Relaxed structures: In0.1875Al0.8125As0.0625P0.9375/In0.5625Al0.375Ga0.0625P on AlAs(001)

Each layer is strained to the substrate's lattice, and an alloy is one quasirandom cell.

Bulk In0.1875Al0.8125As0.0625P0.9375, strained in its (001) plane (13 Al, 1 As, 3 In and 15 P atoms), relaxed in r2SCAN+rVV10:
32
Lattice="8.0115 0 0 0 8.0115 0 0 0 10.8599" pbc="T T T"
In 0.02 0.017 0.715
Al 3.985 0.015 0.723
Al 0.017 3.988 0.698
Al 3.991 3.992 0.705
P 2.015 3.992 2.038
P 5.998 4.006 2.014
P 2.101 0.007 2.148
P 5.912 -0.001 2.124
Al 2.031 2.025 3.383
Al 5.975 2.034 3.387
Al 2.033 5.982 3.387
Al 5.978 5.978 3.392
P 0.014 2.093 4.627
P 3.986 2.009 4.738
P 0.007 5.923 4.651
P 3.998 6.007 4.762
Al 0.063 3.995 6.038
In 0.02 0.016 6.084
Al 3.985 0.018 6.092
Al 3.95 3.996 6.051
As 6.005 3.905 7.351
P 2.016 4.006 7.445
P 5.91 0.099 7.465
P 2.101 8.01 7.552
Al 2.033 2.029 8.825
Al 2.036 5.981 8.829
Al 5.977 1.997 8.86
In 5.976 6.011 8.857
P 0.006 2.094 10.109
P 3.997 2.008 10.219
P 0.105 5.914 10.192
P 3.898 6.005 10.303

Bulk In0.5625Al0.375Ga0.0625P, strained in its (001) plane (6 Al, 1 Ga, 9 In and 16 P atoms), relaxed in r2SCAN+rVV10:
32
Lattice="8.0115 0 0 0 8.0115 0 0 0 11.4363" pbc="T T T"
Al 4.023 0.052 0.69
In 7.989 0.057 0.689
In 4.026 3.946 0.69
In 7.987 3.941 0.688
P 2.11 0.015 2.055
P 5.897 0.111 2.148
P 2 4.002 2.172
P 6.006 3.896 2.263
In 2.035 1.97 3.63
Ga 5.97 1.968 3.623
In 5.974 6.043 3.63
In 2.041 6.05 3.634
P 7.91 1.89 4.981
P 4.102 2.001 5.094
P 0.001 6.116 5.123
P 4.009 6.008 5.235
Al 7.993 0.049 6.45
Al 4.024 0.046 6.457
Al 4.024 3.958 6.464
In 7.996 3.954 6.459
P 2.004 0.118 7.745
P 6.008 0.103 7.773
P 2.114 3.899 7.859
P 5.898 3.908 7.887
Al 2.036 1.972 9.23
Al 5.978 1.97 9.236
In 2.044 6.047 9.234
In 5.975 6.045 9.236
P 0 1.998 10.489
P 4.008 1.887 10.605
P 8.006 6.004 10.695
P 4.022 6.114 10.813

A superlattice of the two layers (27 Al, 1 As, 2 Ga, 19 In and 47 P atoms), relaxed in r2SCAN:
96
Lattice="8.0115 0 0 0 8.0115 0 0 0 33.4532" pbc="T T T"
Al 4.03 4.002 0.731
Al 7.984 3.997 0.724
Al 4.038 0.011 0.773
In 7.981 0.013 0.766
P 2.013 3.996 2.018
P 2.1 0.006 2.136
P 5.995 4.012 2.085
P 5.911 8.01 2.222
Al 2.033 2.028 3.378
Al 5.976 2.041 3.447
Al 2.035 5.983 3.388
Al 5.978 5.974 3.457
P 0.03 2.096 4.65
P 0.023 5.922 4.678
P 3.97 2.012 4.763
P 3.983 6.007 4.79
In 0.028 0.017 6.106
Al 3.978 0.02 6.116
Al 0.074 3.995 6.058
Al 3.941 3.996 6.071
As 6.006 3.904 7.357
P 5.91 0.099 7.482
P 2.016 4.005 7.464
P 2.101 8.011 7.58
Al 2.032 2.034 8.839
Al 2.035 5.975 8.844
Al 5.978 2.001 8.872
In 5.976 6.004 8.871
P 0.01 2.104 10.119
P 3.992 2.018 10.226
P 0.109 5.904 10.205
P 3.894 5.995 10.313
In 0.035 0.018 11.565
Al 3.976 0.015 11.566
Al 0.024 3.986 11.583
Al 3.985 3.99 11.59
P 5.911 0 12.929
P 2.016 3.989 12.947
P 5.999 4.002 12.884
P 2.108 0.01 13.008
Al 5.977 2.002 14.217
Al 5.979 6.006 14.215
Al 2.036 2.006 14.278
Al 2.038 6.001 14.273
P 7.995 2.002 15.471
P 7.989 6.005 15.482
P 4.025 1.933 15.59
P 4.037 6.078 15.6
Al 4.032 0.009 16.99
In 7.979 0.006 17.016
In 7.974 3.995 17.022
In 4.035 3.997 17.06
P 2.116 7.995 18.361
P 5.889 0.079 18.473
P 1.988 4.025 18.504
P 6.014 3.917 18.617
In 2.033 1.962 19.921
Ga 5.969 1.958 19.937
In 5.973 6.045 19.99
In 2.04 6.055 19.982
P 7.914 1.881 21.291
P 4.094 1.997 21.403
P 0.003 6.114 21.468
P 4.004 6.006 21.58
Al 4.02 0.05 22.78
Al 7.994 0.052 22.774
Al 4.021 3.949 22.79
In 7.996 3.942 22.784
P 2.002 0.12 24.064
P 6.008 0.107 24.088
P 2.114 3.897 24.187
P 5.895 3.905 24.212
Al 2.034 1.966 25.548
Al 5.978 1.964 25.554
In 2.043 6.054 25.556
In 5.975 6.052 25.555
P -0.001 1.993 26.8
P 4.006 1.866 26.915
P 8.004 6.009 27.019
P 4.021 6.134 27.135
In 7.992 0.064 28.449
In 4.02 3.94 28.394
In 7.987 3.933 28.433
Al 4.021 0.062 28.475
P 2.097 0.035 29.842
P 5.913 0.131 29.927
P 2.017 3.984 29.89
P 5.982 3.884 29.971
In 5.973 6.017 31.336
In 2.034 2.002 31.416
Ga 5.969 2.006 31.395
In 2.041 6.021 31.356
P 7.902 2.086 32.769
P 8.004 5.925 32.821
P 4.109 1.996 32.885
P 4.017 6.025 32.936
